Relaxed point defects in CdZn2Sn3N6 (C222)

Each is one defect in a periodic cell, named by the atoms that it adds and removes. Nearby atoms may have rearranged, and its site needn't be the most stable one. Unless it was free, the lattice is the bulk crystal's, which may come from another functional.

One N vacancy (Cd6N35Sn18Zn12, charge -1), relaxed in r2SCAN+rVV10:
71
Lattice="0 0 9.6726 -7.2272 -7.2069 0 7.2272 -7.2069 0" pbc="T T T"
Zn -2.404 -11.96 0.018
Zn -0.02 -9.63 0.018
Cd -2.406 -7.24 0.016
Zn -0.008 -4.775 0.007
Zn 2.416 -2.452 0
Zn -2.377 -2.404 0.01
Cd -7.036 -7.075 0.186
N -1.224 -10.779 1.167
N 3.603 -10.8 1.181
N 1.193 -3.608 1.171
N -3.651 -8.573 1.258
N 1.122 -8.491 1.275
N -1.135 -5.917 1.277
N 3.678 -5.906 1.267
N -1.25 -1.248 1.258
Sn -4.939 -7.242 2.21
Sn 0.044 -12.006 2.321
Sn -2.4 -9.67 2.449
Sn 2.38 -9.65 2.439
Sn -0.007 -7.207 2.439
Sn 4.821 -7.183 2.428
Sn -2.444 -4.799 2.422
Sn 2.408 -4.749 2.424
Sn -0.016 -2.456 2.421
N -3.8 -5.966 3.472
N -1.287 -13.082 3.573
N -1.131 -8.498 3.6
N 3.697 -8.506 3.559
N 1.134 -5.91 3.579
N 1.284 -1.317 3.557
N 1.182 -10.81 3.674
N -1.236 -3.623 3.657
N 3.606 -3.616 3.698
Zn 2.385 -11.998 4.802
Zn -0.006 -9.652 4.841
Cd -7.219 -7.199 4.809
Cd -2.491 -7.206 4.789
Cd 2.441 -7.191 4.844
Zn -0.004 -4.764 4.832
Zn -2.405 -2.43 4.838
Zn 2.399 -2.428 4.838
Zn -2.402 -11.975 4.851
N -1.2 -10.814 6.026
N -3.622 -3.614 5.986
N 1.196 -3.602 6.011
N 1.282 -13.118 6.117
N -3.701 -8.504 6.121
N 1.132 -8.492 6.091
N -1.158 -5.925 6.066
N 3.728 -5.922 6.146
N -1.272 -1.291 6.114
Sn 2.422 -9.628 7.223
Sn -0.017 -7.205 7.232
Sn -2.392 -4.751 7.23
Sn 0.007 -11.966 7.265
Sn -2.418 -9.658 7.264
Sn -4.826 -7.209 7.27
Sn 4.867 -7.203 7.308
Sn 2.403 -4.77 7.252
Sn 0.01 -2.432 7.276
N -1.125 -8.504 8.391
N 3.696 -8.505 8.414
N -3.668 -5.908 8.407
N 1.104 -5.912 8.394
N -1.198 -13.141 8.491
N 1.209 -10.781 8.503
N -1.209 -3.602 8.507
N 3.608 -3.624 8.498
N 1.266 -1.265 8.45
Zn 2.557 -11.815 9.526
Cd 2.394 -7.2 9.669

One Zn vacancy (Cd6N36Sn18Zn11, charge -1, atomic moments summing to 0.7 μB), loosely relaxed in r2SCAN+rVV10:
71
Lattice="0 0 9.6726 -7.2272 -7.2069 0 7.2272 -7.2069 0" pbc="T T T"
Zn 2.414 -11.967 0.012
Cd -2.348 -7.26 0.01
N -3.605 -3.602 1.182
N 1.204 -3.607 1.158
N -1.283 -1.286 1.249
N 1.288 -13.116 1.277
N -1.316 -10.919 1.251
N -3.692 -8.504 1.275
N -1.123 -5.912 1.288
N 3.678 -5.917 1.251
N 1.212 -8.425 1.369
Sn 0.012 -11.956 2.421
Sn 2.415 -9.65 2.433
Sn -2.413 -9.647 2.433
Sn -4.813 -7.205 2.421
Sn 0.007 -7.21 2.441
Sn 4.817 -7.207 2.416
Sn -2.407 -4.761 2.425
Sn 2.4 -4.761 2.419
Sn -0.008 -2.447 2.397
N 1.271 -1.301 3.546
N -1.274 -13.132 3.572
N -1.137 -8.501 3.587
N 3.729 -8.511 3.588
N -3.69 -5.909 3.576
N 1.124 -5.883 3.591
N 1.213 -10.817 3.68
N -1.199 -3.593 3.66
N 3.595 -3.606 3.676
Zn -2.408 -11.978 4.826
Zn 0.001 -9.649 4.84
Cd 2.422 -7.204 4.817
Zn -0.001 -4.75 4.837
Zn -2.392 -2.439 4.849
Zn 2.392 -2.436 4.827
Cd 0.009 -0.01 4.838
Zn 2.41 -11.978 4.855
Cd -2.414 -7.203 4.86
N -1.211 -10.817 5.993
N -3.599 -3.596 6.003
N 1.199 -3.592 6.011
N 1.271 -13.126 6.107
N -3.726 -8.509 6.082
N 1.14 -8.494 6.082
N -1.124 -5.878 6.085
N 3.69 -5.908 6.101
N -1.27 -1.297 6.12
Sn -2.406 -9.64 7.241
Sn -0.018 -7.216 7.236
Sn 2.403 -4.759 7.247
Sn -0.001 -11.938 7.266
Sn 2.395 -9.653 7.254
Sn -4.811 -7.202 7.257
Sn 4.815 -7.203 7.251
Sn -2.413 -4.766 7.259
Sn 0.003 -2.448 7.274
N -1.181 -8.454 8.312
N -1.284 -13.114 8.396
N 1.301 -10.899 8.446
N 3.693 -8.503 8.394
N -3.669 -5.929 8.429
N 1.121 -5.912 8.385
N 1.285 -1.289 8.415
N -1.207 -3.609 8.512
N 3.608 -3.601 8.487
Zn -2.414 -11.966 9.649
Cd 0.005 -14.392 9.668
Cd 2.365 -7.244 9.651
Zn -0.002 -4.788 9.671
Zn -2.419 -2.438 9.67
Zn 2.418 -2.438 9.67

One Sn vacancy (Cd6N36Sn17Zn12, charge -3, atomic moments summing to 0.7 μB), relaxed in r2SCAN+rVV10:
71
Lattice="0 0 9.6726 -7.2272 -7.2069 0 7.2272 -7.2069 0" pbc="T T T"
Zn -2.421 -11.986 0.011
Zn 0.001 -9.699 0.026
Zn -4.81 -9.609 0.039
Cd -2.433 -7.252 0.041
Zn -0.008 -4.764 0.024
Zn -2.404 -2.421 0.004
Cd -0.004 -14.285 0.092
N -1.315 -10.736 0.991
N -3.594 -3.598 1.149
N -5.792 -5.949 1.167
N 3.649 -5.924 1.244
N 1.191 -3.593 1.185
N -3.66 -8.547 1.337
N 1.124 -8.521 1.259
N 5.938 -8.483 1.253
N -1.132 -5.919 1.28
Sn -2.339 -9.761 2.418
Sn 2.33 -9.763 2.427
Sn -4.829 -7.173 2.392
Sn -0.003 -7.237 2.418
Sn 4.82 -7.175 2.441
Sn -2.423 -4.756 2.421
Sn 2.413 -4.756 2.418
Sn -0.004 -2.401 2.418
N 3.66 -8.548 3.498
N -5.942 -8.486 3.579
N -1.123 -8.525 3.578
N -3.655 -5.926 3.596
N 1.127 -5.923 3.559
N 5.783 -5.956 3.672
N -1.196 -3.595 3.652
N 3.588 -3.602 3.688
N 1.306 -10.748 3.837
Cd 0.007 -14.28 4.737
Zn 2.416 -11.981 4.826
Zn 0.002 -9.704 4.81
Zn 4.808 -9.607 4.796
Cd 2.437 -7.252 4.795
Cd -2.406 -7.245 4.841
Zn 0.004 -4.764 4.813
Zn 4.798 -4.785 4.841
Zn 2.399 -2.42 4.832
N -1.232 -10.808 6.031
N -3.56 -3.601 6.007
N 1.181 -3.594 6.005
N -3.703 -8.507 6.128
N 1.13 -8.493 6.108
N -5.928 -5.914 6.135
N -1.102 -5.916 6.082
N 3.622 -5.917 6.132
N -1.257 -1.274 6.069
Sn 2.422 -9.665 7.222
Sn 4.819 -7.203 7.216
Sn -2.37 -4.758 7.242
Sn -0.002 -11.965 7.255
Sn -2.427 -9.665 7.283
Sn -4.823 -7.204 7.292
Sn -0.001 -7.216 7.255
Sn 2.365 -4.757 7.268
Sn -0.003 -2.406 7.254
N -1.132 -8.496 8.398
N 3.702 -8.509 8.377
N -3.624 -5.92 8.378
N 1.099 -5.916 8.43
N 5.923 -5.913 8.377
N 1.257 -1.279 8.437
N 1.229 -10.807 8.477
N -1.184 -3.596 8.504
N 3.562 -3.602 8.504
Cd 2.408 -7.246 9.665
Zn -4.798 -4.787 9.668

One interstitial N atom (Cd6N37Sn18Zn12, charge +1, atomic moments summing to 1.5 μB), loosely relaxed in r2SCAN+rVV10:
73
Lattice="0 0 9.6726 -7.2272 -7.2069 0 7.2272 -7.2069 0" pbc="T T T"
Zn 2.398 -11.989 0.024
Zn -0.004 -9.662 0.035
Cd -7.224 -7.208 0.025
Cd -2.422 -7.232 0.032
Cd 2.433 -7.183 0.03
Zn 0.005 -4.756 0.035
Zn -2.398 -2.428 0.024
Zn -2.227 -12.158 0.265
Zn 2.227 -2.263 0.265
N -3.614 -3.604 1.154
N 1.275 -13.116 1.299
N -1.149 -10.805 1.267
N 1.132 -8.495 1.271
N -1.129 -5.917 1.276
N 1.149 -3.613 1.268
N -1.275 -1.297 1.296
N -3.687 -8.444 1.378
N 3.689 -5.972 1.384
Sn 2.417 -9.664 2.406
Sn 0 -7.208 2.425
Sn -2.42 -4.752 2.409
Sn 0.039 -11.973 2.499
Sn -2.404 -9.65 2.467
Sn 4.835 -7.256 2.501
Sn -4.836 -7.163 2.498
Sn 2.4 -4.77 2.471
Sn -0.044 -2.447 2.496
N -1.256 -13.14 3.604
N 3.7 -8.568 3.599
N -1.116 -8.494 3.602
N -3.7 -5.854 3.601
N 1.117 -5.929 3.608
N 1.255 -1.28 3.597
N 1.252 -10.802 3.7
N -1.252 -3.617 3.701
N 3.613 -3.606 3.701
Zn -2.393 -12 4.818
Zn 0.064 -9.626 4.819
Cd 2.383 -7.3 4.809
Cd -2.374 -7.118 4.806
Zn -0.063 -4.792 4.819
Zn 2.392 -2.414 4.816
Zn 2.419 -11.957 4.899
Cd -7.222 -7.209 4.902
Zn -2.419 -2.461 4.9
N -1.149 -10.838 5.941
N 1.146 -3.575 5.938
N -3.705 -8.436 6.031
N 3.704 -5.975 6.038
N -3.613 -3.606 6.074
N 1.278 -13.112 6.155
N 1.12 -8.509 6.165
N -1.12 -5.907 6.167
N -1.277 -1.301 6.152
Sn -2.28 -9.517 7.014
Sn 2.276 -4.893 7.015
Sn -0.009 -11.96 7.288
Sn 2.405 -9.663 7.31
Sn -4.808 -7.201 7.281
Sn 0 -7.208 7.31
Sn 4.805 -7.216 7.28
Sn -2.409 -4.757 7.312
Sn 0.004 -2.457 7.286
N 3.596 -3.585 8.007
N -1.308 -13.105 8.433
N -1.149 -8.529 8.417
N 3.687 -8.498 8.44
N -3.687 -5.923 8.445
N 1.151 -5.889 8.419
N 1.307 -1.314 8.431
N 1.189 -10.818 8.542
N -1.189 -3.602 8.541
N 3.612 -3.617 9.311

One interstitial N atom (Cd6N37Sn18Zn12, charge +3), loosely relaxed in r2SCAN+rVV10:
73
Lattice="0 0 9.6726 -7.2272 -7.2069 0 7.2272 -7.2069 0" pbc="T T T"
Zn 2.405 -11.982 0.028
Zn 0.008 -9.661 0.039
Cd -7.222 -7.208 0.024
Cd -2.42 -7.209 0.04
Cd 2.425 -7.207 0.037
Zn -0.009 -4.757 0.035
Zn -2.405 -2.436 0.024
Zn -2.108 -12.268 0.321
Zn 2.108 -2.148 0.325
N -1.174 -10.798 1.246
N -3.612 -3.606 1.161
N 1.169 -3.617 1.247
N 1.27 -13.109 1.293
N 1.124 -8.501 1.282
N -1.12 -5.914 1.285
N -1.272 -1.304 1.285
N -3.693 -8.457 1.352
N 3.695 -5.957 1.352
Sn 2.419 -9.668 2.405
Sn -0.001 -7.21 2.433
Sn -2.422 -4.752 2.409
Sn 0.043 -11.968 2.5
Sn -2.412 -9.644 2.475
Sn 4.842 -7.261 2.492
Sn -4.842 -7.155 2.493
Sn 2.408 -4.771 2.474
Sn -0.046 -2.447 2.496
N -1.26 -13.137 3.594
N 3.707 -8.563 3.592
N -1.127 -8.495 3.615
N -3.704 -5.861 3.603
N 1.129 -5.926 3.615
N 1.26 -1.281 3.589
N 1.246 -10.801 3.701
N -1.248 -3.615 3.701
N 3.614 -3.606 3.703
Zn -2.392 -12.003 4.799
Zn 0.083 -9.615 4.805
Cd 2.395 -7.318 4.802
Cd -2.385 -7.106 4.804
Zn -0.08 -4.804 4.8
Zn 2.391 -2.411 4.796
Zn 2.419 -11.959 4.898
Cd -7.223 -7.208 4.892
Zn -2.417 -2.457 4.9
N -1.146 -10.864 5.946
N 1.14 -3.546 5.939
N 1.288 -13.121 6.145
N -3.72 -8.475 6.063
N 3.715 -5.939 6.065
N -3.613 -3.605 6.065
N -1.285 -1.292 6.143
N 1.117 -8.506 6.165
N -1.116 -5.911 6.163
Sn -2.164 -9.423 6.913
Sn 2.16 -4.982 6.909
Sn 0.023 -11.969 7.294
Sn 2.409 -9.669 7.307
Sn -4.805 -7.188 7.294
Sn -0.007 -7.211 7.318
Sn 4.804 -7.226 7.292
Sn -2.414 -4.758 7.307
Sn -0.026 -2.447 7.295
N 3.606 -3.596 8.17
N -1.305 -13.1 8.419
N -1.15 -8.528 8.43
N 3.684 -8.502 8.44
N -3.684 -5.919 8.448
N 1.15 -5.89 8.425
N 1.307 -1.318 8.416
N 1.194 -10.814 8.545
N -1.195 -3.608 8.54
N 3.614 -3.614 9.32

One interstitial N atom (Cd6N37Sn18Zn12, charge -1), loosely relaxed in r2SCAN+rVV10:
73
Lattice="0 0 9.6726 -7.2272 -7.2069 0 7.2272 -7.2069 0" pbc="T T T"
Zn 0.038 -9.625 0.004
Cd 2.433 -7.101 0.02
Zn -4.806 -4.801 0.001
Cd 0.018 -0.105 0.015
N 1.889 -3.812 0.935
N 0.619 -3.469 0.932
N -1.159 -10.805 1.166
N 1.168 -8.463 1.249
N -5.94 -5.959 1.248
N -3.617 -3.62 1.168
N -3.631 -8.513 1.278
N 5.896 -8.532 1.28
N -1.149 -5.91 1.279
N 3.814 -5.923 1.292
Sn 0.026 -11.995 2.401
Sn -2.321 -9.635 2.434
Sn 2.423 -9.641 2.403
Sn -4.846 -7.277 2.402
Sn 0.067 -7.15 2.401
Sn 4.853 -7.233 2.447
Sn -2.458 -4.791 2.438
Sn 2.662 -4.796 2.577
Sn -0.169 -2.451 2.56
N -1.221 -13.151 3.584
N 1.224 -10.82 3.627
N -1.045 -8.461 3.552
N 3.68 -8.499 3.587
N -3.732 -5.97 3.553
N 1.161 -5.83 3.564
N 1.303 -1.4 3.568
N -3.441 -10.77 3.785
N -1.319 -3.662 3.775
Zn 2.376 -12.001 4.805
Zn 0.072 -9.637 4.807
Cd -2.391 -7.218 4.797
Zn -2.279 -12.011 4.897
Zn 4.749 -9.631 4.896
Cd 2.42 -7.183 4.852
Zn 0.006 -4.767 4.865
Zn 2.451 -2.461 4.87
Cd 0.039 -0.049 4.851
N -1.07 -10.827 5.992
N 3.523 -10.808 5.984
N 1.225 -3.613 6.019
N -3.636 -8.514 6.09
N 1.141 -8.483 6.098
N -5.917 -5.947 6.1
N -1.14 -5.918 6.082
N 3.727 -5.905 6.113
N -1.273 -1.314 6.116
Sn -2.29 -9.651 7.177
Sn -4.795 -7.249 7.237
Sn 0.013 -7.188 7.233
Sn -2.491 -4.786 7.166
Sn 0.062 -12.003 7.279
Sn 2.393 -9.632 7.277
Sn 4.837 -7.216 7.268
Sn 2.45 -4.747 7.273
Sn -0.002 -2.482 7.272
N -1.219 -13.164 8.414
N -3.444 -10.832 8.404
N -1.081 -8.497 8.399
N 3.665 -8.469 8.42
N -3.697 -5.94 8.393
N 1.107 -5.878 8.392
N -1.344 -3.605 8.394
N 1.334 -1.35 8.398
N 1.228 -10.819 8.53
Zn -4.52 -9.559 9.493
Zn -0.269 -4.871 9.482
Cd -2.387 -7.212 9.642
Zn -2.334 -11.989 9.66
Zn -2.443 -2.441 9.656

One interstitial N atom (Cd6N37Sn18Zn12, charge -3), loosely relaxed in r2SCAN+rVV10:
73
Lattice="0 0 9.6726 -7.2272 -7.2069 0 7.2272 -7.2069 0" pbc="T T T"
Zn 4.82 -9.459 0.006
Cd -2.404 -7.201 0
Cd 7.136 -7.21 0.004
Zn 0.022 -4.714 0.03
Zn 2.385 -2.476 0.028
N -1.214 -10.84 1.146
N 3.616 -10.772 1.14
N 1.282 -13.122 1.244
N -3.699 -8.516 1.248
N 1.118 -8.501 1.247
N -1.118 -5.882 1.253
N 1.214 -3.601 1.261
N 3.521 -5.754 1.449
N -1.086 -1.488 1.5
Sn 4.828 -7.225 2.17
Sn -0.018 -11.993 2.402
Sn -2.443 -9.707 2.392
Sn 2.413 -9.634 2.403
Sn -4.824 -7.214 2.4
Sn 0.008 -7.188 2.401
Sn -2.375 -4.687 2.394
Sn 2.33 -4.718 2.601
Sn 0.11 -2.51 2.641
N -1.189 -8.474 3.481
N 3.715 -8.478 3.5
N -3.632 -5.924 3.483
N 5.912 -5.945 3.502
N 1.199 -10.816 3.632
N -5.837 -8.468 3.697
N 1.046 -5.938 3.685
N -3.609 -10.763 3.767
N -1.207 -3.667 3.793
Zn -0.06 -9.601 4.713
Zn -4.766 -4.812 4.72
Zn 4.819 -9.579 4.836
Cd -2.408 -7.2 4.836
Cd 2.494 -7.21 4.838
Cd 7.149 -7.207 4.834
Zn 4.818 -4.835 4.837
Zn -4.755 -9.604 4.956
Zn -0.049 -4.817 4.958
N -1.212 -10.75 5.888
N -3.614 -3.653 5.899
N 1.026 -8.471 5.977
N -5.856 -5.939 5.99
N 1.202 -3.593 6.042
N -3.628 -8.479 6.19
N 5.911 -8.463 6.172
N -1.188 -5.93 6.193
N 3.713 -5.936 6.173
Sn 0.083 -11.915 7.055
Sn 2.3 -9.711 7.05
Sn -2.376 -9.716 7.28
Sn -4.824 -7.192 7.273
Sn 0.005 -7.219 7.272
Sn 2.412 -4.778 7.271
Sn -2.443 -4.694 7.282
Sn -0.015 -2.414 7.271
Sn 4.812 -7.202 7.503
N -1.123 -12.922 8.209
N 3.488 -8.671 8.192
N 1.199 -10.816 8.415
N -1.118 -8.524 8.423
N -3.699 -5.888 8.423
N 1.117 -5.909 8.429
N 1.283 -1.284 8.429
N -1.214 -3.562 8.53
N 3.612 -3.631 8.53
Zn 2.386 -11.929 9.645
Zn 0.02 -9.69 9.645
N 4.83 -7.263 9.665
Cd 2.488 -7.212 9.667
Zn 4.816 -4.932 9.668

One interstitial N atom (Cd6N37Sn18Zn12, charge +2, atomic moments summing to 0.7 μB), loosely relaxed in r2SCAN+rVV10:
73
Lattice="0 0 9.6726 -7.2272 -7.2069 0 7.2272 -7.2069 0" pbc="T T T"
Zn 2.404 -11.983 0.026
Zn 0.012 -9.659 0.036
Cd -7.223 -7.208 0.025
Cd -2.418 -7.22 0.034
Cd 2.428 -7.195 0.033
Zn -0.011 -4.758 0.036
Zn -2.405 -2.433 0.026
Zn -2.136 -12.224 0.304
Zn 2.139 -2.194 0.3
N -3.615 -3.604 1.164
N 1.276 -13.114 1.296
N -1.15 -10.804 1.254
N -3.697 -8.463 1.348
N 1.13 -8.495 1.278
N -1.13 -5.916 1.283
N 1.152 -3.613 1.254
N -1.274 -1.3 1.292
N 3.699 -5.953 1.352
Sn 2.42 -9.658 2.41
Sn 0 -7.207 2.429
Sn -2.426 -4.756 2.412
Sn 0.051 -11.966 2.504
Sn -2.405 -9.65 2.46
Sn 4.836 -7.253 2.493
Sn -4.837 -7.166 2.492
Sn 2.402 -4.768 2.463
Sn -0.054 -2.453 2.5
N -1.257 -13.136 3.596
N 3.703 -8.553 3.599
N -1.124 -8.496 3.599
N -3.702 -5.869 3.603
N 1.125 -5.923 3.605
N 1.257 -1.285 3.59
N 1.257 -10.798 3.704
N -1.257 -3.62 3.703
N 3.614 -3.606 3.693
Zn -2.392 -11.998 4.805
Zn 0.07 -9.616 4.81
Cd 2.395 -7.289 4.814
Cd -2.387 -7.13 4.813
Zn -0.072 -4.8 4.811
Zn 2.391 -2.418 4.804
Zn 2.422 -11.96 4.898
Cd -7.222 -7.209 4.894
Zn -2.421 -2.455 4.899
N -1.138 -10.856 5.939
N 1.135 -3.557 5.938
N 1.29 -13.123 6.149
N -3.713 -8.479 6.062
N 3.71 -5.935 6.065
N -3.613 -3.604 6.069
N -1.29 -1.288 6.146
N 1.121 -8.501 6.158
N -1.122 -5.915 6.163
Sn -2.214 -9.49 6.981
Sn 2.208 -4.926 6.98
Sn 0.018 -11.963 7.286
Sn 2.408 -9.657 7.304
Sn -4.8 -7.202 7.287
Sn 0.001 -7.208 7.313
Sn 4.795 -7.214 7.287
Sn -2.413 -4.759 7.306
Sn -0.024 -2.452 7.284
N 3.609 -3.603 8.106
N -1.302 -13.099 8.424
N -1.141 -8.527 8.428
N 3.686 -8.498 8.442
N -3.686 -5.922 8.446
N 1.142 -5.89 8.432
N 1.302 -1.321 8.42
N 1.198 -10.814 8.539
N -1.198 -3.605 8.54
N 3.611 -3.619 9.301

One interstitial Sn atom (Cd6N36Sn19Zn12, charge +4), loosely relaxed in r2SCAN+rVV10:
73
Lattice="0 0 9.6726 -7.2272 -7.2069 0 7.2272 -7.2069 0" pbc="T T T"
Sn -2.392 -11.986 0.141
Zn 0.059 -9.601 0.08
Cd -7.168 -7.26 0.054
Cd 2.37 -7.269 0.081
Cd -2.41 -7.138 0.094
Zn -4.75 -4.786 0.094
Zn -0.04 -4.771 0.097
Zn -2.38 -2.513 0.101
Zn 2.36 -2.392 0.079
N 1.215 -3.606 1.203
N -1.179 -10.787 1.271
N -3.687 -8.504 1.292
N -5.937 -5.924 1.293
N -3.593 -3.623 1.257
N -1.255 -1.306 1.292
N 1.132 -8.52 1.379
N -1.116 -5.908 1.363
N 3.677 -5.938 1.363
Sn 0.09 -11.991 2.5
Sn 2.433 -9.677 2.483
Sn -2.426 -9.567 2.507
Sn 4.852 -7.294 2.493
Sn -4.816 -7.216 2.472
Sn -0.001 -7.207 2.489
Sn -2.398 -4.768 2.5
Sn 2.34 -4.743 2.502
Sn 0.009 -2.457 2.476
N -1.228 -13.167 3.572
N 3.707 -8.526 3.64
N -3.696 -5.924 3.616
N 1.133 -5.922 3.648
N 1.291 -1.308 3.616
N -3.638 -10.783 3.691
N 1.223 -10.816 3.749
N -1.115 -8.506 3.656
N -1.187 -3.606 3.722
Zn -2.38 -11.967 4.541
Cd 2.367 -7.28 4.847
Zn 0.05 -9.616 4.87
Cd -2.388 -7.154 4.878
Zn -4.767 -4.775 4.878
Zn -0.025 -4.779 4.877
Zn -2.396 -2.484 4.88
Zn 2.397 -2.428 4.892
Cd 0.028 -0.028 4.899
N 1.191 -3.596 6.034
N -1.141 -10.773 6.133
N -3.698 -8.48 6.123
N -5.91 -5.936 6.13
N -3.602 -3.608 6.068
N -1.25 -1.335 6.135
N 1.13 -8.523 6.198
N -1.103 -5.912 6.177
N 3.589 -6.049 6.255
Zn -2.381 -12.008 6.93
Sn 0.241 -11.932 7.327
Sn 2.431 -9.672 7.32
Sn -2.361 -9.413 7.307
Sn 4.778 -7.45 7.327
Sn -4.797 -7.203 7.313
Sn 0.01 -7.205 7.324
Sn -2.396 -4.763 7.315
Sn 2.203 -4.812 7.308
Sn 0.002 -2.471 7.319
N -1.304 -13.102 8.382
N 1.305 -1.315 8.428
N -3.55 -10.864 8.463
N -1.089 -8.46 8.545
N -3.685 -5.907 8.454
N 1.264 -10.786 8.644
N 3.671 -8.584 8.561
N 1.091 -5.946 8.551
N -1.19 -3.617 8.564

One interstitial Sn atom (Cd6N36Sn19Zn12, charge +2), loosely relaxed in r2SCAN+rVV10:
73
Lattice="0 0 9.6726 -7.2272 -7.2069 0 7.2272 -7.2069 0" pbc="T T T"
Zn -2.098 -11.988 0.015
Zn 2.409 -11.968 0
Zn -0.001 -9.656 0.007
Cd 2.414 -7.629 0.006
Cd 7.218 -7.196 0.005
Sn 2.418 -4.886 0
N 1.281 -13.106 1.245
N -1.182 -10.787 1.214
N 3.607 -10.801 1.154
N -1.279 -1.311 1.241
N -3.664 -8.475 1.301
N -1.142 -5.925 1.311
N 1.308 -3.672 1.281
N 1.08 -8.547 1.352
N 3.61 -5.858 1.412
Sn 0.03 -11.979 2.433
Sn -2.401 -9.638 2.446
Sn 4.839 -7.258 2.439
Sn -4.822 -7.168 2.414
Sn -2.444 -4.748 2.424
Sn -0.019 -2.435 2.434
Sn 2.408 -9.711 2.458
Sn -0.01 -7.203 2.466
Sn 2.416 -4.747 2.854
N -1.277 -13.131 3.531
N 1.274 -1.269 3.524
N -1.132 -8.5 3.592
N 3.704 -8.549 3.556
N -3.689 -5.911 3.576
N -1.221 -3.607 3.644
N 1.194 -10.83 3.698
N 1.065 -5.968 3.728
N -3.541 -10.715 3.824
Cd 0.007 -14.403 4.829
Zn -2.285 -11.976 4.826
Zn 2.409 -11.996 4.834
Zn -0.007 -9.654 4.832
Zn -4.818 -9.473 4.836
Cd 2.408 -7.357 4.84
Cd -2.413 -7.197 4.844
Zn -0.129 -4.769 4.848
Zn -2.399 -2.449 4.841
N 1.124 -3.498 5.846
N -1.187 -10.808 6.027
N 3.742 -5.956 5.955
N -3.606 -3.624 5.972
N 1.281 -13.115 6.098
N -3.685 -8.471 6.146
N 1.111 -8.543 6.127
N -1.133 -5.92 6.144
N -1.283 -1.284 6.08
Sn 2.397 -4.727 6.826
Sn 0.034 -11.955 7.247
Sn 2.409 -9.712 7.217
Sn -2.38 -9.629 7.233
Sn -0.017 -7.247 7.242
Sn 4.819 -7.199 7.209
Sn -2.443 -4.773 7.241
Sn -0.017 -2.427 7.227
Sn -4.818 -7.168 7.26
N 3.736 -8.549 8.322
N 1.184 -5.823 8.274
N -1.271 -13.128 8.361
N -1.125 -8.514 8.436
N -3.692 -5.903 8.43
N 3.509 -3.642 8.392
N 1.246 -1.267 8.372
N 1.209 -10.804 8.52
N -1.235 -3.577 8.456
Zn -0.317 -4.79 9.647
Zn -4.813 -9.342 9.664
Cd -2.405 -7.202 9.668
Zn -2.408 -2.448 9.667

One interstitial Sn atom (Cd6N36Sn19Zn12, charge +3, atomic moments summing to 0.7 μB), relaxed in r2SCAN+rVV10:
73
Lattice="0 0 9.6726 -7.2272 -7.2069 0 7.2272 -7.2069 0" pbc="T T T"
Cd 0 -14.4 0.003
Zn -2.077 -11.987 0.012
Zn 2.409 -11.967 0.001
Zn -0.001 -9.658 0.01
Cd 2.414 -7.652 0.006
Sn 2.415 -4.879 0.002
N -1.185 -10.784 1.219
N 3.608 -10.801 1.155
N -1.278 -1.308 1.232
N 1.282 -13.103 1.25
N -3.662 -8.474 1.301
N -1.141 -5.926 1.313
N 1.317 -3.673 1.28
N 1.076 -8.546 1.355
N 3.595 -5.843 1.398
Sn 0.029 -11.975 2.435
Sn -2.399 -9.631 2.449
Sn 4.835 -7.255 2.428
Sn -4.819 -7.166 2.415
Sn -2.448 -4.752 2.425
Sn -0.025 -2.433 2.431
Sn 2.403 -9.716 2.459
Sn -0.015 -7.205 2.47
Sn 2.409 -4.742 2.864
N 3.702 -8.542 3.543
N 5.939 -5.922 3.522
N 1.273 -1.275 3.517
N -1.132 -8.499 3.602
N -3.687 -5.914 3.584
N -1.22 -3.607 3.638
N 1.192 -10.83 3.706
N 1.065 -5.969 3.73
N -3.54 -10.716 3.824
Cd 0.004 -14.403 4.82
Zn -2.284 -11.976 4.826
Zn 2.41 -11.996 4.835
Zn -0.007 -9.652 4.84
Zn -4.819 -9.473 4.834
Cd 2.411 -7.362 4.839
Zn -0.132 -4.769 4.849
Zn -2.401 -2.446 4.833
Cd -2.408 -7.196 4.852
N 1.122 -3.5 5.846
N -1.189 -10.812 6.033
N 3.743 -5.958 5.954
N -3.603 -3.622 5.968
N 1.279 -13.12 6.09
N 1.114 -8.538 6.134
N -1.282 -1.284 6.069
N -3.685 -8.479 6.15
N -1.124 -5.919 6.156
Sn 2.398 -4.727 6.815
Sn 0.037 -11.961 7.246
Sn 2.411 -9.717 7.217
Sn -2.381 -9.632 7.236
Sn -0.016 -7.249 7.25
Sn 4.825 -7.203 7.203
Sn -2.444 -4.769 7.241
Sn -0.02 -2.422 7.223
Sn -4.82 -7.168 7.258
N 3.739 -8.548 8.318
N 1.206 -5.823 8.286
N -1.271 -13.133 8.359
N -1.128 -8.516 8.44
N -3.694 -5.902 8.427
N 3.499 -3.657 8.396
N 1.247 -1.268 8.37
N 1.207 -10.806 8.519
N -1.231 -3.576 8.454
Zn -0.331 -4.789 9.649
Zn -4.814 -9.33 9.665
Cd -2.407 -7.197 9.67
Zn -2.408 -2.45 9.665
